Relaxed structures: R-3c Ni3C(01-12) on P42/mnm SnO2(100)

2 cells of Ni3C(01-12) on 3 of SnO2(100), with [2-1-10] along [010]; the film is strained by +4.5% and −3.9% in the plane and +0.0% along its normal. The learned potential PET-MAD placed the film on the substrate, for up to three pairs of terminations. DFT then relaxed up to 6 Å on each side of the interface, with the rest of the substrate held and the rest of the film rigid, and the same atoms of each slab alone.

The interface (16 C, 48 Ni, 48 O and 24 Sn atoms), relaxed in r2SCAN+rVV10:
136
Lattice="0 4.7519 0 -9.6145 0 0 0 0 44.8" pbc="T T F"
O -6.41 1.725 6.679
O -3.206 1.725 6.679
O -0.001 1.725 6.679
Sn -8.013 2.321 7.713
Sn -4.808 2.321 7.713
Sn -1.603 2.321 7.713
O -6.41 3.425 8.572
O -3.205 3.425 8.572
O 0 3.425 8.572
O -8.013 0.973 9.23
O -4.809 0.973 9.23
O -1.604 0.973 9.23
Sn -6.411 0.005 10.115
Sn -3.206 0.005 10.115
Sn -0.001 0.005 10.115
O -8.013 3.822 11.023
O -4.809 3.822 11.023
O -1.604 3.822 11.023
O -6.41 1.451 11.574
O -3.205 1.451 11.574
O 0 1.451 11.574
Sn -8.012 2.376 12.487
Sn -4.807 2.376 12.487
Sn -1.602 2.376 12.487
O -6.41 3.3 13.41
O -3.205 3.3 13.41
O 0 3.3 13.41
O -8.012 0.923 13.939
O -4.807 0.923 13.939
O -1.602 0.923 13.939
Sn -6.41 0 14.863
Sn -3.205 0 14.863
Sn 0 0 14.863
O -8.012 3.828 15.786
O -4.807 3.828 15.786
O -1.602 3.828 15.786
O -6.41 1.452 16.315
O -3.205 1.452 16.315
O 0 1.452 16.315
Sn -8.012 2.376 17.239
Sn -4.807 2.376 17.239
Sn -1.602 2.376 17.239
O -6.41 3.3 18.162
O -3.205 3.3 18.162
O 0 3.3 18.162
O -8.012 0.923 18.691
O -4.807 0.923 18.691
O -1.602 0.923 18.691
Sn -6.41 0 19.615
Sn -3.205 0 19.615
Sn 0 0 19.615
O -8.004 3.832 20.535
O -4.819 3.821 20.547
O -1.605 3.821 20.503
O -9.606 1.435 21.07
O -3.223 1.432 21.077
O -6.417 1.463 21.067
Sn -1.609 2.38 21.94
Sn -8.008 2.388 21.988
Sn -4.826 2.354 22.017
O -3.207 3.315 22.848
O -0.013 3.331 22.826
O -6.416 3.25 23.017
O -7.998 0.892 23.432
O -1.618 0.971 23.425
O -4.876 0.815 23.453
Sn -0.019 0.026 24.291
Sn -3.211 4.708 24.34
Sn -6.492 4.714 24.522
O -1.54 3.755 25.165
O -8.284 3.528 25.252
O -4.223 3.099 25.358
Ni -8.223 1.794 26.146
Ni -3.484 1.614 26.242
Ni -1.099 2.245 26.233
Ni -5.843 2.551 26.175
Ni -1.654 4.749 27.145
Ni -6.35 0.22 27.15
Ni -4.024 4.036 27.207
Ni -8.788 4.055 27.178
C -7.983 0.906 27.711
C -3.188 0.851 27.85
C -0.754 3.19 27.771
C -5.648 3.323 27.813
Ni -9.565 1.62 28.388
Ni -2.334 2.431 28.444
Ni -7.163 2.47 28.41
Ni -4.743 1.753 28.456
Ni -7.749 0.11 29.413
Ni -0.523 4.038 29.416
Ni -2.936 0.049 29.47
Ni -5.36 4.11 29.46
Ni -5.977 1.674 30.575
Ni -1.157 1.658 30.573
Ni -8.378 2.48 30.558
Ni -3.57 2.484 30.583
C -7.556 0.881 31.112
C -2.742 0.884 31.129
C -5.151 3.272 31.122
C -0.341 3.271 31.114
Ni -9.122 0.1 31.7
Ni -4.315 0.1 31.7
Ni -6.723 4.05 31.7
Ni -1.916 4.05 31.7
Ni -7.331 1.687 32.793
Ni -2.524 1.687 32.793
Ni -4.937 2.466 32.793
Ni -0.13 2.466 32.793
Ni -5.53 0.101 33.875
Ni -0.723 0.101 33.875
Ni -7.934 4.048 33.876
Ni -3.127 4.048 33.876
C -7.11 0.895 34.455
C -2.303 0.895 34.455
C -9.514 3.254 34.455
C -4.707 3.254 34.455
Ni -8.695 1.661 35.05
Ni -3.888 1.661 35.05
Ni -6.292 2.489 35.053
Ni -1.485 2.489 35.053
Ni -6.858 0.128 36.108
Ni -2.05 0.128 36.108
Ni -9.259 4.02 36.108
Ni -4.452 4.02 36.108
Ni -5.096 1.7 37.312
Ni -0.289 1.7 37.312
Ni -7.501 2.445 37.312
Ni -2.693 2.445 37.312
C -6.646 0.908 37.863
C -1.839 0.908 37.863
C -9.05 3.238 37.863
C -4.243 3.238 37.863
Ni -8.257 0.112 38.165
Ni -3.449 0.112 38.165
Ni -5.854 4.032 38.163
Ni -1.047 4.032 38.163

The strained slab of R-3c Ni3C(01-12) alone (16 C and 48 Ni atoms), relaxed in r2SCAN+rVV10:
64
Lattice="0 4.7519 0 -9.6145 0 0 0 0 25.6" pbc="T T F"
Ni -8.256 1.753 6.845
Ni -3.449 1.754 6.845
Ni -5.852 2.289 6.845
Ni -1.045 2.288 6.845
Ni -6.439 0.072 7.816
Ni -1.632 0.072 7.815
Ni -8.843 3.97 7.815
Ni -4.036 3.971 7.816
C -8.044 0.821 8.337
C -3.237 0.822 8.336
C -5.641 3.221 8.336
C -0.833 3.221 8.336
Ni -9.593 1.632 9.018
Ni -4.786 1.632 9.017
Ni -7.189 2.411 9.018
Ni -2.382 2.411 9.018
Ni -7.8 0.042 10.047
Ni -2.993 0.043 10.047
Ni -5.396 4 10.047
Ni -0.589 4 10.047
Ni -6.007 1.606 11.166
Ni -1.2 1.606 11.166
Ni -8.412 2.435 11.167
Ni -3.604 2.435 11.167
C -7.595 0.829 11.715
C -2.788 0.829 11.715
C -5.193 3.213 11.714
C -0.386 3.213 11.714
Ni -9.164 0.045 12.3
Ni -4.357 0.045 12.3
Ni -6.765 3.995 12.299
Ni -1.957 3.995 12.299
Ni -7.373 1.632 13.393
Ni -2.566 1.632 13.393
Ni -4.979 2.411 13.393
Ni -0.172 2.411 13.393
Ni -5.572 0.046 14.475
Ni -0.765 0.046 14.475
Ni -7.976 3.993 14.476
Ni -3.168 3.993 14.476
C -7.152 0.841 15.055
C -2.344 0.841 15.055
C -9.556 3.199 15.055
C -4.748 3.199 15.055
Ni -8.737 1.606 15.65
Ni -3.93 1.606 15.65
Ni -6.334 2.434 15.652
Ni -1.526 2.434 15.652
Ni -6.899 0.073 16.707
Ni -2.092 0.073 16.707
Ni -9.301 3.965 16.708
Ni -4.493 3.965 16.708
Ni -5.138 1.645 17.912
Ni -0.331 1.645 17.912
Ni -7.542 2.39 17.911
Ni -2.735 2.39 17.911
C -6.688 0.853 18.463
C -1.881 0.853 18.463
C -9.092 3.183 18.462
C -4.285 3.183 18.462
Ni -8.298 0.057 18.764
Ni -3.491 0.057 18.764
Ni -5.896 3.977 18.762
Ni -1.088 3.977 18.762

The interface (16 C, 48 Ni, 48 O and 24 Sn atoms), relaxed in r2SCAN+rVV10:
136
Lattice="0 4.7519 0 -9.6145 0 0 0 0 46.08" pbc="T T F"
O -6.41 1.725 6.739
O -3.206 1.725 6.739
O -0.001 1.725 6.739
Sn -8.013 2.321 7.773
Sn -4.808 2.321 7.773
Sn -1.603 2.321 7.773
O -6.41 3.425 8.632
O -3.205 3.425 8.632
O 0 3.425 8.632
O -8.013 0.973 9.29
O -4.809 0.973 9.29
O -1.604 0.973 9.29
Sn -6.411 0.005 10.175
Sn -3.206 0.005 10.175
Sn -0.001 0.005 10.175
O -8.013 3.822 11.083
O -4.809 3.822 11.083
O -1.604 3.822 11.083
O -6.41 1.451 11.634
O -3.205 1.451 11.634
O 0 1.451 11.634
Sn -8.012 2.376 12.547
Sn -4.807 2.376 12.547
Sn -1.602 2.376 12.547
O -6.41 3.3 13.47
O -3.205 3.3 13.47
O 0 3.3 13.47
O -8.012 0.923 13.999
O -4.807 0.923 13.999
O -1.602 0.923 13.999
Sn -6.41 0 14.923
Sn -3.205 0 14.923
Sn 0 0 14.923
O -8.012 3.828 15.846
O -4.807 3.828 15.846
O -1.602 3.828 15.846
O -6.41 1.452 16.375
O -3.205 1.452 16.375
O 0 1.452 16.375
Sn -8.012 2.376 17.299
Sn -4.807 2.376 17.299
Sn -1.602 2.376 17.299
O -6.41 3.3 18.222
O -3.205 3.3 18.222
O 0 3.3 18.222
O -8.012 0.923 18.751
O -4.807 0.923 18.751
O -1.602 0.923 18.751
Sn -6.41 0 19.675
Sn -3.205 0 19.675
Sn 0 0 19.675
O -8.012 3.825 20.54
O -4.798 3.822 20.609
O -1.611 3.822 20.607
O -6.372 1.428 21.134
O -0.037 1.423 21.14
O -3.206 1.452 21.172
Sn -8.01 2.365 21.924
Sn -4.781 2.389 22.108
Sn -1.632 2.395 22.104
O -9.566 3.343 22.856
O -6.457 3.344 22.857
O -3.208 3.356 23.08
O -8 1.051 23.455
O -1.605 1.036 23.649
O -4.812 1.021 23.656
Sn -9.596 0.019 24.253
Sn -6.421 4.743 24.284
Sn -3.212 4.635 24.766
O -5.147 3.708 25.406
O -1.262 3.764 25.384
O -8.022 4.331 25.448
Ni -5.637 3.788 27.282
Ni -0.919 3.828 27.27
Ni -8.108 4.536 27.336
Ni -3.243 4.709 27.385
C -4.859 0.65 27.794
C -0.066 0.656 27.796
C -7.218 2.982 27.82
C -2.479 3.057 27.835
Ni -6.415 1.424 28.323
Ni -1.606 1.501 28.334
Ni -8.806 2.189 28.322
Ni -4.015 2.222 28.335
Ni -6.999 3.812 29.468
Ni -2.2 3.834 29.5
Ni -9.423 4.593 29.454
Ni -4.631 4.593 29.486
Ni -7.601 1.423 30.548
Ni -2.797 1.425 30.546
Ni -5.198 2.227 30.548
Ni -0.385 2.235 30.553
C -9.172 0.639 31.128
C -4.368 0.638 31.137
C -6.768 3.014 31.135
C -1.963 3.01 31.144
Ni -8.347 3.796 31.71
Ni -3.54 3.798 31.724
Ni -5.944 4.605 31.725
Ni -1.129 4.606 31.716
Ni -8.936 1.431 32.797
Ni -4.128 1.431 32.797
Ni -6.542 2.21 32.797
Ni -1.734 2.21 32.797
Ni -9.561 3.796 33.891
Ni -4.753 3.796 33.891
Ni -7.152 4.602 33.892
Ni -2.345 4.602 33.892
C -8.735 0.633 34.474
C -3.927 0.633 34.474
C -6.331 3.01 34.472
C -1.524 3.01 34.472
Ni -5.512 1.41 35.028
Ni -0.705 1.41 35.028
Ni -7.916 2.234 35.027
Ni -3.109 2.234 35.027
Ni -6.113 3.794 36.141
Ni -1.306 3.794 36.141
Ni -8.517 4.597 36.139
Ni -3.71 4.597 36.139
Ni -6.732 1.41 37.175
Ni -1.925 1.41 37.175
Ni -9.135 2.229 37.176
Ni -4.328 2.229 37.176
C -8.299 0.631 37.85
C -3.492 0.631 37.85
C -5.896 3.008 37.852
C -1.089 3.008 37.852
Ni -7.503 3.764 38.375
Ni -2.695 3.764 38.375
Ni -5.099 4.627 38.372
Ni -0.292 4.627 38.372
Ni -8.046 1.54 39.353
Ni -3.239 1.54 39.353
Ni -5.644 2.096 39.353
Ni -0.837 2.096 39.353

The strained slab of R-3c Ni3C(01-12) alone (16 C and 48 Ni atoms), relaxed in r2SCAN+rVV10:
64
Lattice="0 4.7519 0 -9.6145 0 0 0 0 25.6" pbc="T T F"
Ni -5.672 3.791 6.854
Ni -0.865 3.791 6.854
Ni -8.076 4.622 6.854
Ni -3.269 4.622 6.854
C -4.881 0.659 7.142
C -0.073 0.658 7.143
C -7.285 3.002 7.143
C -2.477 3.002 7.143
Ni -6.428 1.46 7.671
Ni -1.621 1.46 7.671
Ni -8.832 2.201 7.671
Ni -4.024 2.201 7.671
Ni -7.057 3.773 8.901
Ni -2.249 3.774 8.901
Ni -9.46 4.64 8.901
Ni -4.653 4.64 8.901
Ni -7.607 1.413 9.938
Ni -2.8 1.413 9.938
Ni -5.203 2.249 9.94
Ni -0.396 2.249 9.94
C -9.195 0.654 10.546
C -4.388 0.654 10.546
C -6.792 3.007 10.546
C -1.984 3.007 10.546
Ni -8.363 3.811 11.139
Ni -3.555 3.811 11.139
Ni -5.959 4.603 11.139
Ni -1.152 4.603 11.139
Ni -8.958 1.44 12.208
Ni -4.151 1.44 12.208
Ni -6.564 2.219 12.208
Ni -1.757 2.219 12.208
Ni -9.583 3.805 13.302
Ni -4.776 3.805 13.302
Ni -7.175 4.611 13.303
Ni -2.368 4.611 13.303
C -8.757 0.642 13.885
C -3.95 0.642 13.885
C -6.353 3.019 13.883
C -1.546 3.019 13.883
Ni -5.534 1.419 14.439
Ni -0.727 1.419 14.439
Ni -7.938 2.243 14.439
Ni -3.131 2.243 14.439
Ni -6.136 3.803 15.552
Ni -1.328 3.803 15.552
Ni -8.54 4.606 15.55
Ni -3.733 4.606 15.55
Ni -6.755 1.419 16.586
Ni -1.947 1.419 16.586
Ni -9.158 2.238 16.587
Ni -4.35 2.238 16.587
C -8.322 0.64 17.261
C -3.515 0.64 17.261
C -5.918 3.017 17.263
C -1.111 3.017 17.263
Ni -7.525 3.773 17.786
Ni -2.718 3.773 17.786
Ni -5.121 4.636 17.783
Ni -0.314 4.636 17.783
Ni -8.069 1.548 18.764
Ni -3.261 1.548 18.764
Ni -5.666 2.104 18.765
Ni -0.859 2.104 18.765
